Relaxed structures from a DFT study of these cases:
- interstitial B in TiSi2 (Fddd)
- a neutral Si vacancy in TiSi2 (Fddd)
- B trapped at a vacancy of Si in TiSi2 (Fddd)
- a neutral Ti vacancy in TiSi2 (Fddd)
- B trapped at a vacancy of Ti in TiSi2 (Fddd)
- B migration by the interstitial mechanism in TiSi2 (Fddd)

They can include metastable forms, forms that only their symmetry keeps from distorting, and reference structures, such as a clean host or a free molecule. Many lattices were held, and may come from another functional. Learned potentials proposed many of the starting structures, and made any amorphous part.

A perfect crystal (TiSi2), loosely relaxed in r2SCAN+rVV10 with the lattice free:
{"group": "Fddd", "origin": 2, "cell": {"a": 4.775, "b": 8.22, "c": 8.516}, "sites": [["Si", "16f", 0.125, 0.2875, 0.125], ["Ti", "8b", 0.125, 0.125, 0.625]]}

A supercell (1 B, 64 Si and 32 Ti atoms), relaxed in r2SCAN:
97
Lattice="0 8.2339 8.5237 0 -8.2339 8.5237 9.5627 -8.2339 0" pbc="T T T"
Ti 4.785 -4.119 0.001
Si 8.373 -8.956 2.129
Ti 8.348 -6.198 2.136
Si 5.975 -4.83 2.133
Si 3.586 -3.393 2.122
Ti 1.195 -2.06 2.129
Si 1.192 0.7 2.123
Ti 2.39 -4.116 4.24
Si 9.555 -11.002 4.255
Si 7.191 -9.559 4.272
Ti 4.784 -8.233 4.263
Ti 9.56 -8.234 4.263
Si 7.152 -6.907 4.272
Si 4.788 -5.464 4.255
Ti 7.161 -4.114 4.276
Si 4.785 -2.778 4.251
Si 2.387 -1.336 4.255
Ti 4.776 0.004 4.263
Si 2.388 1.341 4.26
Si 9.461 -5.498 4.364
Si 8.385 -13.07 6.409
Ti 8.374 -10.29 6.399
Si 5.981 -8.95 6.399
Si 3.587 -7.527 6.388
Si 8.363 -7.516 6.399
Ti 1.181 -6.185 6.363
Ti 5.969 -6.176 6.399
Si 3.602 -4.804 6.354
Si 8.33 -4.811 6.431
Si 1.178 -3.428 6.354
Si 5.958 -3.397 6.409
Ti 8.364 -2.061 6.393
Ti 3.6 -2.047 6.362
Si 1.194 -0.706 6.388
Si 5.98 -0.711 6.39
Si 3.59 0.729 6.392
Ti 1.198 2.055 6.403
Si 1.195 4.828 6.386
Si 2.48 -5.623 8.363
Si 2.301 -2.609 8.363
Si 9.558 -15.138 8.512
Si 7.178 -13.69 8.526
Si 7.189 -11.007 8.535
Si 4.781 -9.58 8.527
Si 9.547 -9.554 8.533
Ti 2.388 -8.245 8.524
Ti 7.171 -8.233 8.534
Si 4.796 -6.913 8.533
Si 7.154 -5.46 8.535
Ti 9.558 -4.113 8.525
Si 7.165 -2.776 8.526
Si 4.786 -1.329 8.512
Si 9.558 -1.347 8.523
Ti 2.392 0.013 8.524
Ti 7.172 0.001 8.524
Si -0.001 1.347 8.527
Si 4.785 1.348 8.523
Si 2.393 2.78 8.523
Si 2.387 5.455 8.523
Ti 0.053 -4.116 8.551
Ti 4.726 -4.116 8.551
B 2.389 -4.115 9.733
Ti 3.558 -6.118 10.639
Ti 1.222 -2.115 10.64
Si 3.589 -0.699 10.647
Si 1.194 3.394 10.646
Si 8.348 -11.633 10.663
Ti 5.981 -10.287 10.654
Si 8.369 -8.953 10.664
Si 3.588 -8.945 10.656
Si 5.974 -7.514 10.664
Ti 8.362 -6.18 10.654
Si 5.995 -4.833 10.663
Si 8.368 -3.402 10.657
Ti 5.995 -2.035 10.66
Si 1.192 0.712 10.656
Si 5.97 0.724 10.652
Ti 3.585 2.061 10.653
Si 0.963 -4.984 10.83
Si 3.817 -3.248 10.829
Si 9.556 -11.007 12.777
Si 7.169 -9.573 12.79
Si 7.174 -6.893 12.79
Si 4.787 -5.459 12.777
Si 9.559 -5.454 12.775
Ti 2.391 -4.116 12.772
Ti 7.182 -4.119 12.8
Si 2.393 -1.339 12.784
Ti 0.005 -0.002 12.787
Si 2.393 1.337 12.779
Si 4.882 -2.736 12.888
Si 8.363 -7.522 14.914
Ti 5.98 -6.172 14.917
Si 3.586 -4.826 14.91
Ti 3.583 -2.054 14.927
Si 1.19 -0.728 14.915
Si 6.014 -3.421 14.955

A supercell (63 Si and 32 Ti atoms), relaxed in r2SCAN:
95
Lattice="0 8.2339 8.5237 0 -8.2339 8.5237 9.5627 -8.2339 0" pbc="T T T"
Si 8.368 -8.956 2.131
Ti 8.384 -6.155 2.139
Si 5.973 -4.834 2.131
Si 3.582 -3.391 2.128
Ti 1.193 -2.064 2.134
Si 1.176 0.75 2.145
Si 2.328 1.379 4.245
Si 7.176 -9.566 4.262
Ti 4.793 -8.223 4.263
Si 7.234 -6.855 4.28
Si 4.779 -5.457 4.261
Ti 2.392 -4.118 4.261
Ti 7.156 -4.119 4.264
Si 0 -2.799 4.263
Si 4.766 -2.766 4.263
Si 2.388 -1.332 4.263
Ti 0 -0.012 4.262
Si 8.367 -13.069 6.393
Ti 8.37 -10.298 6.391
Si 5.982 -8.955 6.39
Si 3.579 -7.519 6.392
Si 8.388 -7.483 6.379
Ti 1.196 -6.175 6.388
Ti 5.969 -6.184 6.396
Si 3.583 -4.838 6.393
Si 8.361 -4.844 6.414
Si 1.203 -3.399 6.391
Si 5.977 -3.401 6.394
Ti 3.589 -2.06 6.395
Ti 8.365 -2.06 6.389
Si 1.195 -0.722 6.393
Si 5.972 -0.713 6.388
Si 3.57 0.722 6.384
Ti 1.18 2.078 6.387
Si 1.164 4.799 6.367
Si 9.558 -15.129 8.512
Si 7.178 -13.689 8.531
Si 7.181 -11.008 8.532
Si 4.782 -9.583 8.524
Ti 2.385 -8.229 8.532
Ti 7.178 -8.229 8.516
Si 4.782 -6.895 8.524
Si 2.38 -5.451 8.531
Si 7.184 -5.45 8.517
Ti 0.002 -4.11 8.511
Ti 4.782 -4.11 8.524
Ti 9.561 -4.11 8.538
Si 2.394 -2.773 8.527
Si 7.169 -2.772 8.522
Si 0.006 -1.338 8.523
Si 4.781 -1.335 8.524
Si 9.557 -1.338 8.526
Ti 2.389 0 8.524
Ti 7.174 0 8.524
Si 0.005 1.339 8.537
Si 4.782 1.334 8.524
Si 2.385 2.779 8.518
Ti 4.782 4.112 8.524
Si 2.383 5.46 8.517
Si 1.202 -4.845 10.634
Si 8.399 -11.669 10.681
Ti 5.98 -10.299 10.659
Si 3.581 -8.956 10.659
Si 8.368 -8.964 10.655
Si 5.985 -7.519 10.656
Ti 3.595 -6.184 10.652
Ti 8.367 -6.175 10.661
Si 5.981 -4.838 10.655
Si 3.586 -3.402 10.654
Si 8.361 -3.398 10.658
Ti 1.198 -2.061 10.661
Ti 5.974 -2.06 10.654
Si 3.59 -0.713 10.66
Si 1.195 0.713 10.66
Si 5.993 0.722 10.664
Ti 3.585 2.062 10.653
Si 1.196 3.399 10.656
Si 7.177 -9.581 12.782
Ti 4.77 -8.222 12.785
Si 7.173 -6.897 12.789
Si 4.785 -5.456 12.787
Ti 2.407 -4.119 12.784
Ti 7.171 -4.118 12.787
Si 0 -2.846 12.786
Si 4.796 -2.767 12.786
Si 2.386 -1.347 12.79
Ti 0 -0.012 12.786
Si 2.389 1.336 12.783
Si 0 2.776 12.786
Si 8.368 -7.521 14.912
Ti 5.978 -6.172 14.919
Si 3.589 -4.834 14.918
Si 5.981 -3.391 14.92
Ti 3.583 -2.065 14.913
Si 1.195 -0.73 14.918

A supercell (1 B, 63 Si and 32 Ti atoms), relaxed in r2SCAN:
96
Lattice="0 8.2339 8.5237 0 -8.2339 8.5237 9.5627 -8.2339 0" pbc="T T T"
Si 8.366 -8.942 2.136
Si 5.966 -4.836 2.137
Si 3.581 -3.392 2.127
Ti 1.191 -2.062 2.13
Ti 8.394 -6.154 2.211
Si 1.185 0.752 2.155
Si 7.004 -6.995 4.153
Si 7.167 -9.58 4.266
Ti 9.549 -8.207 4.273
Si 4.762 -5.457 4.256
Ti 7.168 -4.17 4.273
Ti 2.389 -4.113 4.261
Si 0.003 -2.779 4.262
Si 4.781 -2.777 4.259
Si 2.387 -1.335 4.256
Ti 4.771 0.006 4.259
Si 2.352 1.382 4.252
B 8.599 -6.096 4.968
Si 8.368 -13.068 6.397
Ti 8.365 -10.286 6.388
Si 5.969 -8.963 6.399
Si 3.581 -7.511 6.391
Ti 1.199 -6.174 6.395
Ti 5.99 -6.177 6.383
Si 3.585 -4.841 6.391
Si 8.375 -4.718 6.443
Si 1.198 -3.398 6.389
Si 5.977 -3.402 6.387
Ti 3.587 -2.062 6.387
Ti 8.367 -2.051 6.385
Si 1.207 -0.714 6.388
Si 5.974 -0.71 6.384
Si 3.568 0.714 6.375
Ti 1.136 2.071 6.354
Si 1.188 4.806 6.365
Si 8.4 -7.591 6.466
Si 9.553 -15.115 8.537
Si 7.181 -11.017 8.532
Si 4.773 -9.582 8.525
Ti 2.382 -8.225 8.531
Ti 7.165 -8.238 8.537
Si 4.787 -6.892 8.514
Si 7.189 -5.465 8.517
Si 2.38 -5.447 8.535
Ti 0.001 -4.109 8.517
Ti 4.789 -4.116 8.515
Si 2.395 -2.774 8.519
Si 7.173 -2.77 8.525
Si 0.007 -1.341 8.525
Si 4.782 -1.344 8.518
Si 9.557 -1.329 8.526
Ti 2.392 -0.002 8.521
Ti 7.172 -0.003 8.515
Si 0.009 1.358 8.529
Si 4.756 1.351 8.493
Si 2.373 2.773 8.5
Ti 0.005 4.126 8.537
Ti 4.78 4.111 8.524
Si 2.383 5.456 8.518
Si 7.189 -13.704 8.553
Si 1.211 -4.838 10.634
Si 3.593 -3.406 10.643
Si 3.579 -0.732 10.649
Si 5.926 0.704 10.59
Ti 3.579 2.059 10.642
Si 8.398 -11.668 10.693
Ti 5.975 -10.298 10.652
Si 3.579 -8.955 10.655
Si 8.369 -8.967 10.657
Si 5.979 -7.518 10.66
Ti 3.595 -6.182 10.652
Ti 8.368 -6.175 10.659
Si 5.985 -4.837 10.652
Si 8.365 -3.395 10.659
Ti 1.2 -2.065 10.657
Ti 5.979 -2.056 10.651
Si 1.199 0.711 10.661
Si 1.196 3.394 10.656
Si 7.17 -9.589 12.778
Ti 9.562 -8.247 12.787
Si 7.178 -6.907 12.791
Si 4.787 -5.459 12.786
Ti 2.424 -4.104 12.774
Ti 7.173 -4.122 12.788
Si 0.002 -2.8 12.784
Si 4.793 -2.779 12.782
Si 2.384 -1.34 12.787
Ti 4.769 -0.012 12.781
Si 2.386 1.338 12.783
Si 0.003 2.774 12.788
Si 8.375 -7.513 14.916
Ti 5.985 -6.172 14.921
Si 3.585 -4.833 14.915
Si 5.981 -3.402 14.921
Ti 3.582 -2.067 14.909
Si 1.194 -0.731 14.921

A supercell (1 B, 63 Si and 32 Ti atoms), relaxed in r2SCAN:
96
Lattice="0 8.2339 8.5237 0 -8.2339 8.5237 9.5627 -8.2339 0" pbc="T T T"
Si 8.374 -8.94 2.137
Si 5.973 -4.838 2.132
Si 3.585 -3.4 2.13
Ti 1.197 -2.058 2.13
Si 1.197 0.714 2.119
Ti 8.389 -6.155 2.192
Ti 7.175 -4.127 4.245
Si 2.354 1.377 4.234
Si 7.177 -9.571 4.262
Ti 4.783 -8.231 4.264
Si 7.209 -6.857 4.289
Si 4.778 -5.456 4.263
Ti 2.388 -4.117 4.261
Si 0 -2.766 4.262
Si 4.775 -2.772 4.262
Si 2.387 -1.336 4.262
Ti 0 0.042 4.262
B 0.005 2.772 4.261
Si 8.467 -4.872 6.253
Ti 1.175 2.079 6.332
Si 8.37 -13.067 6.404
Ti 8.367 -10.292 6.394
Si 5.982 -8.945 6.392
Si 3.585 -7.515 6.393
Si 8.367 -7.519 6.405
Ti 1.195 -6.175 6.399
Ti 5.978 -6.172 6.391
Si 3.575 -4.839 6.402
Si 1.191 -3.398 6.398
Si 5.985 -3.409 6.383
Ti 3.583 -2.058 6.394
Ti 8.372 -2.067 6.384
Si 1.19 -0.706 6.387
Si 5.975 -0.718 6.391
Si 3.573 0.724 6.38
Si 1.205 4.847 6.393
Si 9.553 -15.126 8.538
Si 7.179 -13.7 8.542
Si 7.173 -11.013 8.523
Si 4.782 -9.575 8.524
Ti 2.39 -8.233 8.521
Ti 7.174 -8.233 8.526
Si 4.782 -6.888 8.524
Si 7.197 -5.442 8.495
Ti 0.006 -4.123 8.547
Ti 4.782 -4.117 8.524
Ti 9.558 -4.123 8.501
Si 2.388 -2.783 8.533
Si 7.177 -2.783 8.515
Si 0.006 -1.346 8.525
Si 4.782 -1.344 8.524
Si 9.559 -1.346 8.523
Ti 2.392 -0.005 8.523
Ti 7.172 -0.005 8.524
Si 0.011 1.342 8.51
Si 4.782 1.333 8.524
Si 2.385 2.768 8.506
Ti 4.782 4.113 8.523
Si 2.391 5.455 8.524
Si 2.367 -5.442 8.553
Ti 8.37 -6.175 10.649
Si 5.989 -4.839 10.645
Si 8.373 -3.398 10.65
Si 1.194 3.401 10.644
Si 8.359 -11.622 10.655
Ti 5.974 -10.291 10.655
Si 8.371 -8.954 10.654
Si 3.582 -8.945 10.655
Si 5.98 -7.515 10.654
Ti 3.586 -6.173 10.656
Si 3.579 -3.409 10.664
Ti 1.192 -2.067 10.664
Ti 5.981 -2.059 10.653
Si 3.589 -0.718 10.656
Si 1.195 0.716 10.652
Si 5.991 0.723 10.666
Ti 3.584 2.058 10.651
Si 1.097 -4.871 10.795
Si 7.178 -9.582 12.783
Ti 4.781 -8.231 12.783
Si 7.174 -6.895 12.785
Si 4.786 -5.456 12.785
Ti 2.389 -4.127 12.802
Ti 7.176 -4.118 12.786
Si 0.001 -2.888 12.786
Si 4.788 -2.772 12.786
Si 2.387 -1.349 12.789
Ti 0.001 -0.008 12.785
Si 2.39 1.339 12.786
Si 0.001 2.779 12.786
Si 8.37 -7.518 14.918
Ti 5.98 -6.176 14.921
Si 3.591 -4.838 14.915
Si 5.98 -3.4 14.917
Ti 3.59 -2.057 14.917
Si 1.193 -0.72 14.917

A supercell (64 Si and 31 Ti atoms), relaxed in r2SCAN:
95
Lattice="0 8.2339 8.5237 0 -8.2339 8.5237 9.5627 -8.2339 0" pbc="T T T"
Ti 4.782 -4.117 -0.001
Ti 8.364 -6.141 2.108
Si 5.977 -4.83 2.135
Si 3.586 -3.404 2.135
Ti 1.198 -2.095 2.107
Si 8.457 -8.888 2.205
Si 1.105 0.651 2.208
Si 7.169 -6.887 4.242
Si 2.393 -1.346 4.241
Si 7.169 -9.58 4.281
Ti 4.801 -8.234 4.261
Si 4.797 -5.458 4.262
Ti 2.389 -4.123 4.264
Ti 7.174 -4.11 4.264
Si 0 -2.799 4.261
Si 4.766 -2.776 4.262
Ti 4.762 0 4.261
Si 2.393 1.346 4.282
Si 0 2.799 4.261
Si 8.457 -7.58 6.318
Si 1.106 -0.651 6.315
Si 8.369 -13.08 6.391
Ti 8.365 -10.327 6.415
Si 5.98 -8.949 6.4
Si 3.581 -7.513 6.391
Ti 1.202 -6.18 6.387
Ti 5.999 -6.198 6.385
Si 8.369 -4.851 6.389
Si 3.588 -4.84 6.388
Si 1.194 -3.381 6.388
Si 5.976 -3.394 6.388
Ti 8.361 -2.053 6.387
Ti 3.564 -2.035 6.385
Si 5.982 -0.721 6.391
Si 3.583 0.716 6.4
Ti 1.198 2.094 6.416
Si 1.195 4.847 6.391
Si 7.166 -13.705 8.51
Ti 9.556 -12.351 8.523
Si 7.166 -10.996 8.536
Si 4.782 -9.579 8.523
Ti 2.38 -8.226 8.533
Ti 7.183 -8.227 8.514
Si 0.014 -6.909 8.524
Si 4.782 -6.903 8.523
Si 9.55 -6.909 8.524
Si 2.382 -5.46 8.526
Si 7.182 -5.461 8.521
Ti 4.782 -4.117 8.523
Si 2.382 -2.773 8.521
Si 7.181 -2.774 8.525
Si 0.014 -1.325 8.523
Si 4.782 -1.33 8.523
Si 9.55 -1.325 8.523
Ti 2.38 -0.007 8.513
Ti 7.184 -0.007 8.532
Si 4.782 1.345 8.523
Si 2.398 2.763 8.537
Ti 0.008 4.117 8.523
Si 2.398 5.471 8.51
Si 3.583 -8.949 10.646
Si 5.98 0.715 10.646
Si 8.369 -11.622 10.655
Ti 5.976 -10.294 10.657
Si 8.367 -8.951 10.653
Si 5.983 -7.513 10.655
Ti 3.565 -6.198 10.662
Ti 8.361 -6.181 10.66
Si 1.194 -4.853 10.658
Si 5.976 -4.84 10.658
Si 3.588 -3.394 10.658
Si 8.369 -3.382 10.658
Ti 1.202 -2.054 10.66
Ti 5.998 -2.036 10.661
Si 3.58 -0.721 10.655
Si 1.197 0.716 10.654
Ti 3.587 2.059 10.657
Si 1.195 3.387 10.655
Si 7.174 -9.576 12.781
Si 7.174 -6.892 12.79
Si 4.766 -5.458 12.785
Ti 2.388 -4.11 12.782
Ti 7.175 -4.124 12.782
Si 0 -2.79 12.785
Si 4.797 -2.776 12.785
Si 2.389 -1.342 12.79
Ti 0 0 12.785
Si 2.39 1.342 12.781
Si 0 2.79 12.785
Si 8.367 -7.517 14.917
Ti 5.976 -6.174 14.914
Si 3.586 -4.83 14.912
Si 5.978 -3.404 14.911
Ti 3.587 -2.059 14.914
Si 1.197 -0.716 14.917

A supercell (1 B, 64 Si and 31 Ti atoms), relaxed in r2SCAN:
96
Lattice="0 8.2339 8.5237 0 -8.2339 8.5237 9.5627 -8.2339 0" pbc="T T T"
Ti 8.362 -6.14 2.106
Si 5.976 -4.831 2.129
Si 3.589 -3.4 2.142
Ti 1.191 -2.086 2.126
Si 8.453 -8.875 2.22
Si 1.105 0.633 2.22
Si 9.351 -11.204 4.102
Si 2.61 -1.222 4.078
Si 7.17 -6.88 4.23
Si 7.153 -9.577 4.263
Ti 4.804 -8.232 4.261
Si 4.793 -5.457 4.252
Si 9.554 -5.443 4.257
Ti 2.368 -4.076 4.279
Ti 7.165 -4.11 4.262
Si 4.787 -2.78 4.253
Si 2.376 1.364 4.277
B 1.193 -2.099 5.217
Si 8.417 -7.539 6.327
Si 8.367 -13.092 6.403
Ti 8.441 -10.316 6.369
Si 6 -8.943 6.388
Si 3.583 -7.523 6.389
Ti 1.202 -6.202 6.39
Ti 5.999 -6.194 6.378
Si 3.609 -4.869 6.383
Si 8.369 -4.842 6.382
Si 5.962 -3.392 6.38
Ti 3.528 -2.048 6.364
Ti 8.357 -2.046 6.386
Si 5.977 -0.721 6.39
Si 3.577 0.723 6.407
Ti 1.195 2.105 6.412
Si 1.196 4.85 6.392
Si 1.023 -0.507 6.457
Si 1.314 -3.604 6.566
Si 7.159 -13.707 8.516
Ti 4.785 -12.347 8.52
Si 7.187 -10.995 8.514
Si 4.817 -9.598 8.486
Ti 2.378 -8.224 8.527
Ti 7.186 -8.221 8.513
Si 0.009 -6.919 8.53
Si 4.788 -6.904 8.52
Si 9.544 -6.895 8.532
Si 2.385 -5.481 8.534
Si 7.177 -5.452 8.52
Ti 4.779 -4.119 8.521
Si 7.148 -2.752 8.491
Si 4.765 -1.326 8.508
Si 9.548 -1.333 8.532
Ti 2.384 0.001 8.532
Ti 7.178 -0.008 8.535
Si 4.778 1.347 8.523
Si 2.398 2.779 8.533
Ti 0.009 4.115 8.515
Si 2.395 5.475 8.52
Ti 9.54 -12.36 8.556
Si 2.403 -2.738 8.567
Si 0.011 -1.342 8.55
Si 3.688 -8.907 10.55
Ti 5.988 -10.295 10.64
Si 8.281 -3.416 10.566
Ti 5.977 -2.035 10.644
Si 5.972 0.719 10.642
Si 8.364 -11.614 10.666
Si 8.361 -8.944 10.657
Si 5.999 -7.497 10.652
Ti 3.572 -6.191 10.659
Ti 8.359 -6.181 10.663
Si 5.959 -4.853 10.652
Si 1.196 -4.85 10.667
Si 3.592 -3.4 10.666
Ti 1.198 -2.049 10.68
Si 3.579 -0.721 10.662
Si 1.192 0.722 10.658
Ti 3.578 2.064 10.653
Si 1.192 3.389 10.659
Si 9.56 -11.036 12.795
Si 7.173 -9.578 12.777
Ti 4.773 -8.216 12.782
Si 7.177 -6.899 12.794
Si 4.761 -5.455 12.787
Ti 2.389 -4.109 12.785
Ti 7.157 -4.146 12.778
Si 4.796 -2.771 12.783
Si 2.389 -1.341 12.8
Ti 0 -0.004 12.787
Si 2.395 1.346 12.781
Si 0.001 2.761 12.797
Si 8.363 -7.524 14.92
Ti 5.977 -6.173 14.913
Si 3.59 -4.829 14.912
Si 5.989 -3.4 14.91
Ti 3.591 -2.064 14.914
Si 1.195 -0.722 14.92

A supercell (1 B, 64 Si and 31 Ti atoms), relaxed in r2SCAN:
96
Lattice="0 8.2339 8.5237 0 -8.2339 8.5237 9.5627 -8.2339 0" pbc="T T T"
Si 8.718 -8.953 2.061
Ti 8.338 -6.22 2.128
Si 5.972 -4.819 2.14
Si 3.596 -3.397 2.137
Ti 1.224 -2.107 2.102
Si 1.179 0.675 2.187
B 7.111 -8.226 2.979
Ti 4.845 -8.229 4.233
Si 2.4 -1.351 4.244
Si 4.791 -5.453 4.269
Ti 2.392 -4.125 4.261
Ti 7.165 -4.111 4.263
Si 0.021 -2.777 4.268
Si 4.77 -2.77 4.264
Ti 4.769 -0.001 4.262
Si 2.393 1.348 4.277
Si 0.006 2.808 4.255
Si 7.063 -9.719 4.41
Si 7.304 -6.773 4.408
Si 1.105 -0.657 6.303
Si 8.37 -13.087 6.388
Ti 8.374 -10.334 6.432
Si 5.963 -8.92 6.432
Si 8.481 -7.622 6.367
Si 3.592 -7.509 6.376
Ti 1.199 -6.187 6.385
Ti 5.98 -6.186 6.408
Si 3.582 -4.84 6.387
Si 8.369 -4.836 6.391
Si 1.198 -3.395 6.386
Si 5.973 -3.385 6.391
Ti 8.355 -2.058 6.381
Ti 3.568 -2.042 6.386
Si 5.985 -0.713 6.404
Si 3.542 0.681 6.359
Ti 1.197 2.092 6.409
Si 1.193 4.848 6.384
Si 4.665 1.398 8.407
Si 0.046 6.862 8.446
Si 7.16 -13.707 8.515
Ti 9.552 -12.355 8.518
Si 7.164 -11.005 8.537
Si 4.773 -9.581 8.529
Ti 2.393 -8.228 8.516
Ti 7.18 -8.228 8.534
Si 0.027 -6.908 8.534
Si 4.779 -6.906 8.531
Si 9.549 -6.899 8.525
Si 2.383 -5.455 8.517
Si 7.183 -5.457 8.523
Ti 4.78 -4.112 8.522
Si 2.373 -2.779 8.515
Si 7.183 -2.773 8.533
Si 0.017 -1.325 8.53
Si 4.768 -1.33 8.531
Ti 2.369 -0.009 8.503
Si 2.371 2.787 8.525
Ti 0.005 4.118 8.521
Si 2.411 5.456 8.503
Ti 7.179 -0.011 8.566
Si 5.692 0.865 10.449
Si 3.587 -8.945 10.647
Si 3.551 -0.729 10.647
Si 1.187 0.713 10.649
Ti 3.553 2.085 10.649
Si 8.367 -11.64 10.656
Ti 5.981 -10.294 10.658
Si 8.368 -8.959 10.661
Si 5.985 -7.505 10.664
Ti 3.563 -6.19 10.659
Ti 8.359 -6.181 10.66
Si 1.183 -4.861 10.652
Si 5.974 -4.84 10.656
Si 3.581 -3.396 10.65
Si 8.376 -3.383 10.659
Ti 1.2 -2.061 10.662
Ti 5.993 -2.009 10.666
Si 1.18 3.389 10.659
Si 9.555 -11.027 12.782
Si 7.17 -9.575 12.784
Si 7.178 -6.89 12.79
Si 4.768 -5.461 12.78
Ti 2.382 -4.114 12.774
Ti 7.178 -4.115 12.775
Si 4.77 -2.793 12.777
Si 2.395 -1.344 12.785
Ti 0.002 0.004 12.787
Si 2.387 1.339 12.778
Si 0.002 2.797 12.787
Si 8.362 -7.522 14.932
Ti 5.98 -6.168 14.901
Si 3.578 -4.831 14.906
Si 5.973 -3.406 14.91
Ti 3.587 -2.061 14.91
Si 1.216 -0.704 14.893
Ti 4.778 -4.11 17.042
